Relaxed crystal structures

Rb2Se2O5 (P1), relaxed in r2SCAN:
{"group": "P1", "cell": {"a": 4.791, "b": 5.955, "c": 7.427, "alpha": 112.24, "beta": 103.48, "gamma": 89.41}, "sites": [["Rb", "1a", 0, 0, 0], ["Rb", "1a", 0.3276, 0.6845, 0.3974], ["Se", "1a", 0.431, 0.4623, 0.8446], ["Se", "1a", 0.8538, 0.2276, 0.4928], ["O", "1a", 0.1678, 0.4768, 0.9589], ["O", "1a", 0.2572, 0.2462, 0.5844], ["O", "1a", 0.445, 0.7222, 0.8109], ["O", "1a", 0.8093, 0.9357, 0.3418], ["O", "1a", 0.8236, 0.3792, 0.3434]]}

RbSeO2F (Cc), relaxed in r2SCAN:
{"group": "Cc", "cell": {"a": 11.035, "b": 6.325, "c": 6.266, "beta": 123.74}, "sites": [["Rb", "4a", 0, 0.2469, 0], ["Se", "4a", 0.2356, 0.2807, 0.7225], ["F", "4a", 0.2601, 0.0656, 0.5354], ["O", "4a", 0.2654, 0.4836, 0.5909], ["O", "4a", 0.0573, 0.2599, 0.5677]]}

RbSeO2F (P31), no spin, relaxed in r2SCAN:
{"group": "P3_1", "cell": {"a": 6.351, "c": 7.766}, "sites": [["Rb", "3a", 0.3281, -0.0142, 0], ["Se", "3a", 0.3664, 0.0232, 0.4847], ["F", "3a", 0.0535, 0.8752, 0.3795], ["O", "3a", 0.4757, 0.8793, 0.3728], ["O", "3a", 0.4722, 0.291, 0.3903]]}

RbSeO2F (P31), relaxed in r2SCAN:
{"group": "P3_1", "cell": {"a": 6.351, "c": 7.771}, "sites": [["Rb", "3a", 0.3282, -0.0142, 0], ["Se", "3a", 0.3661, 0.0229, 0.4847], ["F", "3a", 0.0529, 0.8751, 0.3802], ["O", "3a", 0.475, 0.8789, 0.3726], ["O", "3a", 0.4718, 0.2907, 0.3904]]}

Rb2MoO3(SeO3) (R3m), relaxed in r2SCAN:
{"group": "R3m", "cell": {"a": 5.84, "c": 16.287}, "sites": [["Se", "3a", 0, 0, 0], ["Mo", "3a", 0, 0, 0.53], ["Rb", "3a", 0, 0, 0.286], ["Rb", "3a", 0, 0, 0.7765], ["O", "9b", 0.8442, 0.1558, 0.9566], ["O", "9b", 0.8465, 0.1535, 0.4828]]}

RbSeO2F (Pna21), no spin, relaxed in r2SCAN:
{"group": "Pna2_1", "cell": {"a": 9.178, "b": 6.336, "c": 6.28}, "sites": [["Rb", "4a", 0.7451, 0.2539, 0], ["Se", "4a", 0.9827, 0.2813, 0.4887], ["F", "4a", 0.0051, 0.0733, 0.2709], ["O", "4a", 0.0106, 0.4893, 0.3353], ["O", "4a", 0.8047, 0.2591, 0.5101]]}

RbHSeO3 (P1), relaxed in r2SCAN:
{"group": "P1", "cell": {"a": 4.775, "b": 5.037, "c": 4.808, "alpha": 91.51, "beta": 114.94, "gamma": 88.76}, "sites": [["Rb", "1a", 0.67, 0.632, 0.29], ["Se", "1a", 0.0416, 0.128, -0.0526], ["O", "1a", 1.0071, -0.1994, 0.9397], ["O", "1a", 0.1774, 1.2278, 0.3132], ["O", "1a", 0.4053, 0.1519, -0.0916], ["H", "1a", 0.3411, 1.1592, 0.6832]]}

RbSeO2F (Ama2), no spin, relaxed in r2SCAN:
{"group": "Ama2", "cell": {"a": 6.223, "b": 14.057, "c": 4.655}, "sites": [["Rb", "4b", 0.25, 0.8396, 0.494], ["Se", "4b", 0.25, 0.0755, 0.0013], ["F", "4b", 0.25, 0.0494, 0.4005], ["O", "8c", 0.0378, 0.1447, 0.9933]]}

RbSeO2F (Ama2), relaxed in r2SCAN:
{"group": "Ama2", "cell": {"a": 6.222, "b": 14.056, "c": 4.655}, "sites": [["Rb", "4b", 0.25, 0.8396, 0.494], ["Se", "4b", 0.25, 0.0755, 0.0014], ["F", "4b", 0.25, 0.0495, 0.4007], ["O", "8c", 0.0377, 0.1447, 0.9933]]}
